Relaxed structures from a DFT study of these cases:
- an O vacancy with added N near the interface of amorphous Al2O3 on bixbyite In2O3(001)
- an O vacancy near the interface of amorphous Al2O3 on bixbyite In2O3(001)

They can include metastable forms and reference structures, such as a clean host or a free molecule. Learned potentials proposed many of the starting structures, and made any amorphous part.

A periodic cell (Al44In48NO137, charge +1), relaxed in r2SCAN:
230
Lattice="10.1571 0 0 0 10.1571 0 0 0 26.5713" pbc="T T T"
O 6.459 4.163 0.111
O 1.8 4.397 0.086
O 8.804 6.404 0.064
O 3.807 9.684 0.299
In 2.699 7.987 1.026
In 7.814 2.753 1.105
In 0.036 4.972 1.127
In 0.14 9.92 1.061
In 5.267 0.683 1.213
In 2.667 2.822 1.177
In 7.572 7.843 1.162
In 5.341 5.538 1.309
O 9.283 1.308 2.079
O 1.21 6.498 2.081
O 6.253 9.178 2.132
O 4.131 4.125 2.181
O 3.99 6.897 2.354
O 1.667 9.289 2.413
O 3.613 1.417 2.519
O 8.685 4.167 2.492
O 9.044 8.73 2.483
O 6.463 1.82 2.613
O 1.319 3.702 2.617
O 6.787 6.417 2.55
In 7.773 0.181 3.329
In 2.627 5.3 3.311
In 0.443 7.798 3.64
In 4.862 2.74 3.747
In 9.95 2.715 3.68
In 5.504 7.824 3.698
In 2.642 0.212 4.005
In 7.753 5.255 4.08
O 1.316 1.744 4.821
O 6.402 3.704 4.824
O 9.08 6.832 4.795
O 3.962 8.764 4.762
O 8.717 1.299 4.855
O 3.613 4.169 4.889
O 1.685 6.39 4.857
O 6.766 9.225 4.864
O 6.283 6.462 5.247
O 1.221 9.135 5.194
O 4.076 1.365 5.263
O 9.172 4.048 5.256
In 0.119 0.502 6.217
In 2.654 2.714 6.23
In 7.742 2.7 6.23
In 5.189 4.908 6.248
In 0.127 5.592 6.221
In 2.635 7.79 6.217
In 7.729 7.787 6.218
In 5.189 9.98 6.224
O 6.315 1.355 7.176
O 1.228 4.039 7.198
O 4.055 6.436 7.19
O 9.165 9.111 7.18
O 8.694 6.345 7.549
O 3.615 9.194 7.546
O 1.694 1.261 7.574
O 9.083 1.714 7.631
O 6.763 4.114 7.554
O 1.306 6.808 7.637
O 6.378 8.74 7.628
O 3.997 3.654 7.663
In 7.737 0.138 8.406
In 2.642 5.219 8.429
In 0.477 2.661 8.764
In 5.532 2.67 8.771
In 9.91 7.75 8.768
In 4.844 7.759 8.753
In 2.635 0.116 9.111
In 7.744 5.209 9.092
O 6.388 6.781 9.849
O 6.754 1.226 9.928
O 3.991 1.667 9.906
O 9.083 3.606 9.867
O 1.299 8.699 9.891
O 1.694 4.066 9.97
O 3.618 6.32 9.957
O 8.683 9.158 9.954
O 6.347 4.009 10.295
O 9.163 6.378 10.329
O 4.058 9.085 10.32
O 1.208 1.293 10.366
In 5.19 0.446 11.311
In 2.664 2.6 11.327
In 7.749 2.637 11.266
In 0.108 4.809 11.287
In 5.228 5.539 11.28
In 2.653 7.729 11.287
In 7.701 7.722 11.306
In 0.083 9.906 11.329
O 4.126 3.945 12.154
O 1.208 6.334 12.311
O 6.254 9.047 12.28
O 9.106 1.259 12.374
O 6.408 1.731 12.618
O 8.723 4.04 12.642
O 6.781 6.272 12.63
O 1.33 3.555 12.723
O 4.006 6.792 12.692
O 9.07 8.663 12.691
O 1.64 9.048 12.662
O 3.63 1.186 12.805
In 2.718 5.163 13.337
In 7.622 0.01 13.513
In 4.923 2.61 13.847
In 9.946 2.61 13.828
In 0.363 7.584 13.827
In 5.516 7.618 13.963
In 7.826 5.193 14.181
In 2.627 10.028 14.197
O 3.754 4.061 14.789
O 1.081 1.239 14.854
O 8.891 6.827 14.94
O 6.981 8.796 14.979
O 4.189 8.933 15.036
O 5.923 1.091 15.142
O 6.667 3.488 15.082
O 2.033 6.122 15.159
O 8.731 0.969 15.261
O 6.047 6.03 15.307
O 9.305 3.928 15.369
O 1.146 8.748 15.485
Al 7.325 1.951 15.754
Al 4.856 0.054 16.073
O 3.436 1.154 16.115
Al 7.97 7.892 16.075
Al 0.004 10.135 16.118
Al 3.045 4.796 16.222
Al 1.915 1.972 16.263
Al 6 4.622 16.319
O 1.622 3.711 16.482
Al 1.689 7.166 16.62
Al 0.014 4.59 16.737
O 9.189 8.871 17.001
O 4.565 3.984 17.187
O 0.137 6.309 17.194
O 0.882 0.994 17.366
O 7.426 4.791 17.419
O 7.275 2.068 17.496
O 2.921 6.039 17.463
O 7.041 7.466 17.531
O 5.617 9.905 17.628
O 1.542 8.129 18.156
O 9.735 3.771 18.357
Al 9.932 7.815 18.382
Al 7.966 3.392 18.519
Al 7.431 6.113 18.638
Al 6.551 0.892 18.657
Al 4.08 3.285 18.727
Al 5.843 8.315 18.665
O 2.309 2.752 18.879
O 4.106 7.935 18.898
Al 1.658 1.015 18.971
Al 3.173 6.287 19.212
O 3.256 0.347 19.439
O 5.253 2.07 19.453
Al 0.969 3.847 19.485
O 8.902 6.709 19.543
Al 2.548 8.818 19.511
O 6.23 6.797 19.727
O 9.81 9.14 19.728
O 6.926 9.589 19.651
O 7.95 1.922 19.827
O 7.005 4.273 19.773
O 4.092 4.703 19.781
O 1.573 5.41 19.887
N 0.968 9.864 20.067
O 2.593 7.414 20.663
Al 8.351 9.489 20.718
Al 4.242 1.009 20.796
Al 6.564 2.752 20.885
Al 5.982 5.51 20.898
O 0.447 2.917 20.954
Al 9.066 2.106 21.242
Al 8.649 6.627 21.361
O 3.287 2.412 21.559
Al 3.873 4.292 21.598
Al 1.666 6.184 21.641
O 5.812 1.244 21.707
O 5.576 3.905 21.843
O 4.494 6.084 21.76
O 3.813 9.571 21.82
O 9.066 0.48 21.907
O 7.938 8.216 21.874
O 7.374 5.664 21.994
O 7.924 3.023 22.126
O 10.106 5.982 22.17
Al 3.891 7.708 22.182
O 2.289 4.584 22.302
Al 1.658 2.84 22.361
O 1.415 1.087 22.895
Al 2.942 0.212 23.11
O 2.405 7.249 23.053
Al 7.077 4.23 23.202
Al 10.111 0.137 23.329
Al 6.944 8.266 23.406
Al 5.809 1.231 23.472
O 5.209 7.802 23.556
Al 10.076 5.038 23.738
O 0.731 3.41 23.902
O 4.138 1.105 24.049
O 0.094 8.66 23.952
O 6.903 10.014 23.988
O 6.264 2.763 24.188
O 8.49 4.705 24.32
O 6.14 5.326 24.309
O 7.959 7.366 24.509
Al 1.752 7.951 24.581
O 2.528 9.533 24.561
O 9.399 1.098 24.697
O 0.837 6.144 24.798
Al 4.882 6.493 24.846
O 3.978 4.734 25.092
Al 7.905 0.372 25.377
Al 0.295 2.425 25.374
Al 2.387 5.395 25.412
Al 7.489 5.799 25.403
Al 9.474 7.803 25.426
Al 5.263 3.493 25.46
O 3.182 7.016 25.622
Al 3.238 0.682 25.652
O 1.612 1.469 26.235
O 6.01 6.822 26.318
O 0.903 8.295 26.34
O 8.601 9.186 26.316
O 4.254 2.2 26.368
O 6.946 1.198 26.531
O 9.498 3.283 26.541

A periodic cell (Al44In48NO137, charge +4, net moment 1 μB), relaxed in r2SCAN:
230
Lattice="10.1571 0 0 0 10.1571 0 0 0 26.5713" pbc="T T T"
O 6.521 4.225 0.017
O 8.787 6.391 0.068
O 3.818 9.603 0.288
In 2.663 7.947 1.048
In 7.837 2.747 1.135
In 0.076 4.953 1.106
In 0.144 9.912 1.067
In 5.257 0.624 1.243
In 2.656 2.77 1.206
In 7.6 7.823 1.225
In 5.327 5.526 1.319
O 1.231 6.474 2.045
O 9.28 1.308 2.058
O 4.145 4.081 2.145
O 6.263 9.157 2.145
O 3.986 6.87 2.355
O 1.664 9.271 2.409
O 3.619 1.377 2.521
O 8.701 4.17 2.482
O 6.778 6.387 2.549
O 9.061 8.731 2.494
O 6.466 1.808 2.594
O 1.318 3.704 2.578
In 7.777 0.174 3.349
In 2.642 5.282 3.318
In 0.449 7.78 3.65
In 9.957 2.715 3.686
In 5.499 7.804 3.717
In 4.873 2.716 3.755
In 2.641 0.192 4.018
In 7.758 5.239 4.087
O 1.321 1.741 4.806
O 6.408 3.689 4.823
O 1.683 6.378 4.842
O 9.078 6.821 4.788
O 3.958 8.748 4.764
O 8.725 1.298 4.851
O 3.621 4.154 4.872
O 6.763 9.214 4.864
O 6.284 6.448 5.245
O 1.221 9.126 5.193
O 4.077 1.353 5.26
O 9.178 4.037 5.253
In 0.122 0.495 6.215
In 2.656 2.705 6.225
In 7.745 2.695 6.234
In 5.191 4.899 6.247
In 0.127 5.581 6.219
In 2.632 7.781 6.217
In 7.727 7.777 6.215
In 5.188 9.973 6.225
O 6.311 1.353 7.178
O 1.232 4.032 7.199
O 4.053 6.426 7.193
O 9.161 9.105 7.169
O 8.691 6.335 7.545
O 3.614 9.189 7.546
O 1.695 1.258 7.568
O 9.084 1.708 7.631
O 6.759 4.105 7.562
O 1.308 6.795 7.63
O 6.376 8.732 7.626
O 3.996 3.645 7.656
In 7.728 0.137 8.382
In 2.645 5.21 8.419
In 0.481 2.663 8.75
In 9.903 7.743 8.74
In 4.836 7.756 8.739
In 5.531 2.671 8.764
In 2.639 0.121 9.099
In 7.738 5.204 9.085
O 6.373 6.772 9.841
O 6.752 1.22 9.933
O 3.995 1.686 9.935
O 9.088 3.612 9.856
O 1.287 8.697 9.867
O 8.663 9.157 9.933
O 1.707 4.074 9.988
O 3.612 6.3 9.974
O 6.328 4.004 10.322
O 9.158 6.387 10.33
O 4.041 9.078 10.32
O 1.22 1.305 10.359
In 7.762 2.632 11.236
In 5.194 0.433 11.285
In 2.664 2.614 11.332
In 0.107 4.821 11.268
In 5.226 5.559 11.283
In 2.625 7.708 11.252
In 7.675 7.727 11.262
In 0.059 9.923 11.251
O 4.147 3.993 12.286
O 6.227 9.043 12.293
O 9.134 1.264 12.358
O 1.168 6.335 12.383
O 6.465 1.695 12.641
O 8.724 4.037 12.622
O 6.768 6.306 12.635
O 9.025 8.687 12.649
O 1.575 9.033 12.603
O 1.34 3.576 12.731
O 3.972 6.816 12.716
O 3.656 1.192 12.809
In 2.691 5.171 13.369
In 7.655 0.004 13.467
In 5.003 2.644 13.775
In 9.933 2.615 13.81
In 0.278 7.65 13.786
In 5.482 7.676 13.951
In 7.854 5.226 14.119
In 2.584 9.983 14.073
O 1.274 1.363 14.804
O 3.437 3.615 14.909
O 8.842 6.881 14.945
O 6.921 8.881 15
O 6.717 3.532 15.062
O 4.108 9.058 15.108
O 8.767 1.003 15.243
O 2.34 6.168 15.213
O 5.801 1.221 15.257
O 9.372 3.996 15.335
O 5.934 6.031 15.259
O 1.128 8.766 15.468
Al 7.324 1.962 15.746
Al 2.322 2.438 15.716
Al 7.93 7.955 16.064
Al 0.023 0.023 16.211
Al 4.809 0.122 16.162
Al 6.127 4.69 16.312
Al 3.119 4.904 16.304
O 3.375 1.269 16.649
O 1.653 3.84 16.576
Al 1.768 7.233 16.615
Al 0.028 4.599 16.763
O 9.162 8.876 17.03
O 4.655 4.131 17.144
O 0.212 6.348 17.15
O 7.538 4.811 17.409
O 0.776 0.943 17.478
O 7.301 2.08 17.495
O 7.034 7.445 17.516
O 2.918 6.115 17.577
O 5.617 9.895 17.664
Al 2.324 1.186 18.135
O 1.51 8.268 18.166
Al 9.926 7.746 18.281
O 9.784 3.789 18.388
Al 8.032 3.378 18.521
Al 7.475 6.112 18.639
Al 6.581 0.898 18.657
Al 4.245 3.376 18.683
Al 5.884 8.302 18.678
O 2.532 2.833 18.817
O 4.165 7.907 18.971
Al 3.21 6.231 19.318
O 3.146 0.306 19.422
O 5.257 2.049 19.432
Al 1.074 3.725 19.457
O 8.953 6.724 19.532
Al 2.667 8.759 19.454
O 7.011 4.242 19.745
O 6.301 6.805 19.742
O 6.9 9.585 19.664
O 7.952 1.882 19.839
O 4.252 4.736 19.794
O 9.712 9.155 19.817
O 1.701 5.264 19.989
N 0.69 9.607 20.243
O 2.473 7.431 20.628
Al 4.184 1.029 20.777
Al 5.928 5.491 20.847
Al 8.178 9.546 20.846
Al 6.555 2.734 20.874
O 0.48 2.862 20.94
Al 9.079 2.119 21.246
Al 8.616 6.609 21.367
O 3.269 2.428 21.547
Al 3.851 4.27 21.617
O 5.78 1.226 21.695
Al 1.649 6.139 21.687
O 4.438 6.122 21.707
O 5.563 3.9 21.838
O 3.742 9.573 21.772
O 9.074 0.485 21.927
O 7.891 8.199 21.91
O 7.319 5.645 21.984
O 7.906 3.006 22.116
O 10.067 5.936 22.169
Al 3.856 7.727 22.195
Al 1.637 2.819 22.376
O 2.317 4.568 22.438
O 1.399 1.038 22.859
O 2.363 7.263 23.033
Al 2.921 0.178 23.126
Al 7.031 4.197 23.161
Al 10.092 0.133 23.396
Al 6.915 8.287 23.45
Al 5.779 1.235 23.468
O 5.161 7.873 23.566
Al 10.008 4.997 23.758
O 0.64 3.354 23.872
O 0.022 8.629 23.956
O 6.902 10.04 23.986
O 4.12 1.061 24.06
O 6.204 2.8 24.165
O 6.028 5.453 24.18
O 8.38 4.71 24.31
O 7.876 7.326 24.536
Al 1.683 7.908 24.589
O 2.482 9.491 24.56
O 9.392 1.092 24.742
O 0.853 6.07 24.766
Al 4.85 6.668 24.924
O 4.146 4.714 25.172
Al 2.429 5.326 25.327
Al 7.879 0.395 25.408
Al 0.31 2.422 25.408
Al 7.435 5.74 25.499
Al 9.395 7.808 25.453
Al 5.283 3.327 25.581
O 3.154 6.973 25.588
Al 3.211 0.611 25.676
O 1.594 1.408 26.257
O 5.989 6.823 26.331
O 0.859 8.254 26.325
O 8.544 9.192 26.334
O 4.229 2.12 26.398
O 6.878 1.284 26.483
O 9.483 3.315 26.518
O 1.832 4.267 26.526

A periodic cell (Al44In48NO137, charge +2, net moment 1 μB), relaxed in r2SCAN:
230
Lattice="10.1571 0 0 0 10.1571 0 0 0 26.5713" pbc="T T T"
O 6.47 4.151 0.088
O 1.814 4.384 0.097
O 8.799 6.376 0.067
O 3.809 9.66 0.291
In 2.698 7.965 1.02
In 7.821 2.73 1.087
In 0.038 4.946 1.112
In 0.135 9.895 1.054
In 5.273 0.663 1.193
In 2.664 2.793 1.165
In 7.566 7.822 1.156
In 5.336 5.513 1.304
O 9.282 1.286 2.076
O 1.203 6.475 2.082
O 6.249 9.161 2.127
O 4.131 4.1 2.175
O 3.984 6.874 2.354
O 1.663 9.267 2.408
O 3.615 1.394 2.51
O 8.684 4.145 2.481
O 6.778 6.397 2.548
O 9.037 8.71 2.481
O 6.463 1.804 2.598
O 1.32 3.675 2.614
In 7.769 0.165 3.317
In 2.619 5.28 3.298
In 0.438 7.779 3.629
In 4.862 2.721 3.732
In 9.944 2.697 3.667
In 5.494 7.808 3.686
In 2.636 0.197 3.991
In 7.75 5.237 4.066
O 1.308 1.728 4.819
O 6.396 3.69 4.824
O 9.073 6.817 4.794
O 3.957 8.75 4.763
O 8.707 1.285 4.854
O 3.609 4.156 4.885
O 1.681 6.371 4.858
O 6.757 9.214 4.86
O 6.274 6.449 5.244
O 1.213 9.121 5.191
O 4.069 1.354 5.257
O 9.165 4.033 5.253
In 0.112 0.491 6.204
In 2.647 2.706 6.213
In 7.735 2.691 6.219
In 5.179 4.899 6.233
In 0.12 5.58 6.207
In 2.625 7.78 6.204
In 7.717 7.776 6.201
In 5.181 9.97 6.207
O 6.3 1.35 7.179
O 1.221 4.032 7.2
O 4.047 6.426 7.199
O 9.151 9.104 7.173
O 8.682 6.337 7.547
O 3.606 9.188 7.547
O 1.685 1.259 7.574
O 9.073 1.707 7.633
O 6.749 4.102 7.563
O 1.3 6.797 7.637
O 6.368 8.732 7.625
O 3.984 3.645 7.661
In 7.719 0.137 8.381
In 2.637 5.213 8.415
In 0.471 2.664 8.746
In 9.895 7.745 8.739
In 4.827 7.758 8.737
In 5.522 2.672 8.76
In 2.631 0.124 9.099
In 7.726 5.207 9.082
O 6.364 6.778 9.846
O 6.744 1.223 9.935
O 3.987 1.69 9.936
O 9.078 3.615 9.857
O 1.278 8.701 9.873
O 8.656 9.161 9.94
O 1.698 4.076 9.983
O 3.601 6.304 9.979
O 6.317 4.009 10.324
O 9.147 6.39 10.329
O 4.035 9.082 10.323
O 1.211 1.307 10.365
In 7.751 2.636 11.242
In 5.185 0.44 11.295
In 2.655 2.619 11.336
In 0.098 4.828 11.269
In 5.218 5.566 11.293
In 2.618 7.716 11.262
In 7.67 7.731 11.272
In 0.054 9.924 11.266
O 4.134 4 12.29
O 6.223 9.05 12.301
O 9.123 1.269 12.364
O 1.155 6.349 12.38
O 6.453 1.702 12.645
O 8.707 4.046 12.619
O 6.764 6.313 12.638
O 1.576 9.04 12.614
O 1.323 3.597 12.711
O 3.967 6.823 12.719
O 9.026 8.687 12.659
O 3.651 1.195 12.8
In 2.675 5.179 13.377
In 7.65 0.003 13.486
In 4.985 2.645 13.79
In 9.925 2.633 13.816
In 0.276 7.649 13.818
In 5.47 7.685 13.974
In 7.84 5.231 14.136
In 2.566 10.004 14.096
O 1.291 1.42 14.751
O 3.416 3.622 14.912
O 8.82 6.892 14.959
O 6.926 8.87 15.011
O 6.701 3.529 15.059
O 4.104 9.077 15.109
O 8.757 1.008 15.246
O 5.787 1.21 15.248
O 5.884 6.005 15.233
O 2.292 6.193 15.2
O 9.368 4.032 15.32
O 1.097 8.808 15.469
Al 7.303 1.959 15.751
Al 2.291 2.45 15.752
Al 7.918 7.953 16.113
Al 4.79 0.136 16.191
Al 10.142 0.007 16.255
Al 6.106 4.69 16.32
Al 3.105 4.918 16.293
O 3.362 1.272 16.647
O 1.628 3.878 16.565
Al 1.751 7.247 16.66
Al 0 4.642 16.771
O 9.136 8.886 17.07
O 4.639 4.131 17.152
O 0.196 6.38 17.165
O 0.791 0.995 17.427
O 7.531 4.831 17.381
O 7.291 2.097 17.484
O 2.957 6.145 17.535
O 6.973 7.436 17.524
O 5.627 9.931 17.675
Al 2.322 1.196 18.157
O 1.526 8.263 18.175
O 9.766 3.796 18.366
Al 9.936 7.8 18.388
Al 8.016 3.401 18.515
Al 6.606 0.914 18.681
Al 4.235 3.411 18.721
Al 7.417 6.101 18.67
Al 5.84 8.328 18.707
O 2.518 2.865 18.797
O 4.106 8.002 18.957
Al 3.225 6.292 19.274
O 5.257 2.07 19.427
Al 1.058 3.769 19.443
O 3.107 0.344 19.457
O 8.907 6.688 19.529
Al 2.516 8.803 19.62
O 6.968 9.587 19.645
O 6.985 4.292 19.706
O 7.944 1.938 19.806
O 4.21 4.781 19.816
O 6.233 6.821 19.761
O 9.814 9.058 19.844
O 1.625 5.35 19.891
N 0.838 9.217 20.64
O 2.657 7.331 20.691
Al 4.19 1.031 20.78
Al 8.31 9.467 20.784
Al 6.567 2.737 20.885
O 0.485 2.863 20.909
Al 5.957 5.505 20.903
Al 9.08 2.12 21.221
Al 8.653 6.603 21.368
O 3.296 2.436 21.547
O 5.79 1.221 21.677
Al 3.885 4.283 21.653
Al 1.664 6.142 21.658
O 5.59 3.882 21.832
O 3.754 9.551 21.762
O 9.03 0.502 21.89
O 4.516 6.051 21.854
O 7.926 8.183 21.904
O 7.374 5.634 21.969
O 7.93 3.03 22.095
O 10.104 5.942 22.166
Al 3.89 7.676 22.216
Al 1.657 2.815 22.344
O 2.29 4.564 22.33
O 1.425 1.054 22.844
Al 2.932 0.168 23.106
O 2.391 7.232 23.059
Al 7.078 4.219 23.194
Al 10.131 0.067 23.257
Al 6.93 8.244 23.435
Al 5.805 1.208 23.454
O 5.191 7.814 23.577
Al 10.073 5 23.742
O 0.715 3.365 23.878
O 4.137 1.062 24.026
O 0.078 8.614 23.955
O 6.904 9.999 23.972
O 6.257 2.744 24.163
O 8.483 4.68 24.316
O 6.138 5.317 24.295
O 7.942 7.338 24.525
Al 1.735 7.921 24.587
O 2.51 9.507 24.558
O 9.419 1.043 24.652
O 0.838 6.101 24.797
Al 4.876 6.471 24.848
O 3.981 4.707 25.083
Al 0.289 2.372 25.346
Al 7.921 0.352 25.355
Al 5.265 3.468 25.448
Al 2.39 5.368 25.411
Al 7.478 5.761 25.414
Al 9.46 7.779 25.429
Al 3.236 0.654 25.643
O 3.178 6.991 25.621
O 1.616 1.444 26.222
O 5.999 6.797 26.321
O 0.897 8.263 26.342
O 8.596 9.166 26.314
O 4.258 2.174 26.352
O 6.955 1.182 26.506
O 9.51 3.245 26.521

A periodic cell (Al44In48NO137, charge +3), relaxed in r2SCAN:
230
Lattice="10.1571 0 0 0 10.1571 0 0 0 26.5713" pbc="T T T"
O 1.754 4.321 0.044
O 6.46 4.166 0.084
O 8.791 6.388 0.069
O 3.797 9.65 0.295
In 2.684 7.965 1.037
In 7.794 2.738 1.111
In 0.021 4.95 1.129
In 0.131 9.909 1.067
In 5.253 0.652 1.217
In 2.648 2.794 1.186
In 7.567 7.825 1.179
In 5.331 5.518 1.318
O 9.267 1.296 2.076
O 1.206 6.477 2.067
O 6.245 9.161 2.136
O 4.117 4.1 2.17
O 3.979 6.875 2.36
O 1.655 9.271 2.413
O 3.603 1.394 2.517
O 8.67 4.15 2.494
O 9.037 8.718 2.486
O 6.449 1.804 2.606
O 1.305 3.69 2.612
O 6.774 6.398 2.556
In 7.763 0.168 3.329
In 2.618 5.284 3.308
In 0.434 7.78 3.635
In 4.853 2.724 3.743
In 9.936 2.702 3.676
In 5.49 7.808 3.699
In 2.629 0.197 4.003
In 7.743 5.239 4.081
O 1.304 1.733 4.818
O 6.39 3.69 4.828
O 9.07 6.818 4.794
O 3.951 8.752 4.765
O 8.704 1.287 4.857
O 3.604 4.158 4.886
O 1.674 6.376 4.854
O 6.753 9.214 4.864
O 1.21 9.122 5.193
O 4.064 1.355 5.26
O 9.162 4.034 5.26
O 6.271 6.45 5.251
In 0.109 0.492 6.205
In 2.644 2.706 6.216
In 7.732 2.691 6.223
In 5.177 4.898 6.238
In 0.118 5.58 6.209
In 2.622 7.781 6.206
In 7.716 7.777 6.204
In 5.178 9.972 6.21
O 6.298 1.349 7.181
O 1.22 4.032 7.203
O 4.043 6.425 7.197
O 9.151 9.103 7.172
O 8.683 6.336 7.547
O 3.606 9.187 7.546
O 1.685 1.258 7.573
O 9.072 1.707 7.634
O 6.748 4.102 7.564
O 1.3 6.795 7.635
O 6.368 8.732 7.626
O 3.983 3.643 7.664
In 7.719 0.136 8.376
In 2.636 5.211 8.413
In 0.473 2.662 8.743
In 9.896 7.743 8.733
In 4.828 7.755 8.73
In 5.523 2.671 8.758
In 2.633 0.121 9.094
In 7.732 5.202 9.078
O 6.366 6.772 9.839
O 6.748 1.218 9.935
O 3.992 1.683 9.938
O 9.085 3.612 9.856
O 1.28 8.697 9.868
O 8.656 9.158 9.935
O 1.702 4.074 9.99
O 3.604 6.298 9.976
O 6.326 4.002 10.324
O 9.152 6.386 10.331
O 4.037 9.077 10.32
O 1.216 1.306 10.363
In 7.76 2.63 11.232
In 2.621 7.71 11.249
In 0.055 9.921 11.249
In 5.191 0.431 11.283
In 2.662 2.614 11.329
In 0.105 4.822 11.264
In 5.223 5.56 11.278
In 7.67 7.727 11.258
O 4.148 3.992 12.28
O 6.223 9.042 12.297
O 9.132 1.261 12.361
O 1.163 6.336 12.386
O 6.468 1.691 12.642
O 8.723 4.035 12.618
O 6.767 6.306 12.632
O 9.021 8.686 12.648
O 1.575 9.034 12.602
O 1.341 3.579 12.729
O 3.972 6.82 12.711
O 3.658 1.191 12.813
In 2.693 5.172 13.363
In 7.653 -0.001 13.472
In 5.01 2.642 13.772
In 9.936 2.614 13.807
In 0.27 7.651 13.788
In 5.478 7.674 13.954
In 7.854 5.225 14.116
In 2.581 9.983 14.079
O 1.282 1.377 14.797
O 3.454 3.62 14.898
O 8.831 6.884 14.948
O 6.917 8.877 15.005
O 6.725 3.526 15.057
O 4.106 9.059 15.119
O 8.769 0.992 15.248
O 5.925 6.017 15.245
O 2.363 6.174 15.202
O 5.801 1.215 15.261
O 9.378 3.997 15.324
O 1.117 8.776 15.452
Al 7.326 1.957 15.748
Al 2.337 2.449 15.699
Al 7.915 7.947 16.078
Al 0.015 0.008 16.225
Al 4.808 0.123 16.178
Al 6.138 4.688 16.312
Al 3.139 4.907 16.299
O 3.369 1.269 16.638
O 1.662 3.848 16.551
Al 1.798 7.23 16.609
Al 0.034 4.595 16.755
O 9.154 8.863 17.044
O 4.667 4.121 17.136
O 0.234 6.338 17.126
O 7.558 4.826 17.391
O 0.766 0.925 17.495
O 7.309 2.088 17.491
O 6.998 7.438 17.512
O 2.959 6.126 17.562
O 5.614 9.912 17.688
Al 2.322 1.201 18.127
O 1.529 8.261 18.117
Al 9.96 7.728 18.261
O 9.792 3.789 18.375
Al 8.036 3.391 18.52
Al 6.604 0.914 18.673
Al 4.248 3.384 18.686
Al 7.457 6.111 18.653
Al 5.866 8.311 18.695
O 2.529 2.85 18.791
O 4.133 7.954 19.009
Al 3.211 6.256 19.315
O 3.101 0.336 19.439
O 5.26 2.054 19.423
Al 1.077 3.736 19.457
O 8.952 6.759 19.521
Al 2.577 8.788 19.497
O 6.995 9.586 19.633
O 7.007 4.28 19.714
O 6.286 6.827 19.747
O 7.954 1.926 19.83
O 4.241 4.747 19.78
O 1.685 5.287 19.95
O 9.907 9.061 19.902
N 0.848 9.311 20.484
O 2.447 7.42 20.639
Al 4.185 1.036 20.78
Al 6.56 2.758 20.892
O 0.485 2.861 20.93
Al 5.941 5.513 20.867
Al 8.231 9.517 20.86
Al 9.073 2.143 21.253
Al 8.64 6.603 21.377
O 3.278 2.438 21.529
Al 3.856 4.275 21.602
O 5.788 1.234 21.683
Al 1.666 6.139 21.692
O 4.428 6.133 21.686
O 5.562 3.921 21.829
O 3.755 9.569 21.77
O 9.076 0.503 21.902
O 7.916 8.189 21.918
O 7.348 5.646 21.954
O 7.906 3.036 22.116
O 10.094 5.942 22.164
Al 3.887 7.729 22.239
Al 1.652 2.825 22.375
O 2.31 4.566 22.384
O 1.417 1.056 22.854
O 2.387 7.254 23.046
Al 2.928 0.182 23.12
Al 7.048 4.244 23.208
Al 10.12 0.121 23.356
Al 5.792 1.229 23.468
Al 6.914 8.248 23.464
O 5.174 7.81 23.575
Al 10.054 5.006 23.758
O 0.684 3.366 23.883
O 0.07 8.635 23.949
O 4.125 1.077 24.035
O 6.898 10.014 23.972
O 6.224 2.775 24.165
O 8.459 4.697 24.316
O 6.124 5.372 24.271
O 7.942 7.351 24.531
Al 1.727 7.92 24.599
O 2.505 9.507 24.56
O 9.393 1.084 24.696
O 0.844 6.108 24.783
Al 4.863 6.479 24.889
O 3.993 4.72 25.144
Al 7.894 0.37 25.384
Al 0.284 2.416 25.395
Al 2.382 5.36 25.426
Al 7.459 5.772 25.425
Al 9.447 7.798 25.447
Al 5.242 3.445 25.49
O 3.16 6.994 25.622
Al 3.219 0.654 25.664
O 1.59 1.432 26.239
O 5.993 6.811 26.332
O 0.883 8.272 26.336
O 8.581 9.184 26.324
O 4.23 2.163 26.366
O 6.908 1.206 26.505
O 9.461 3.272 26.534
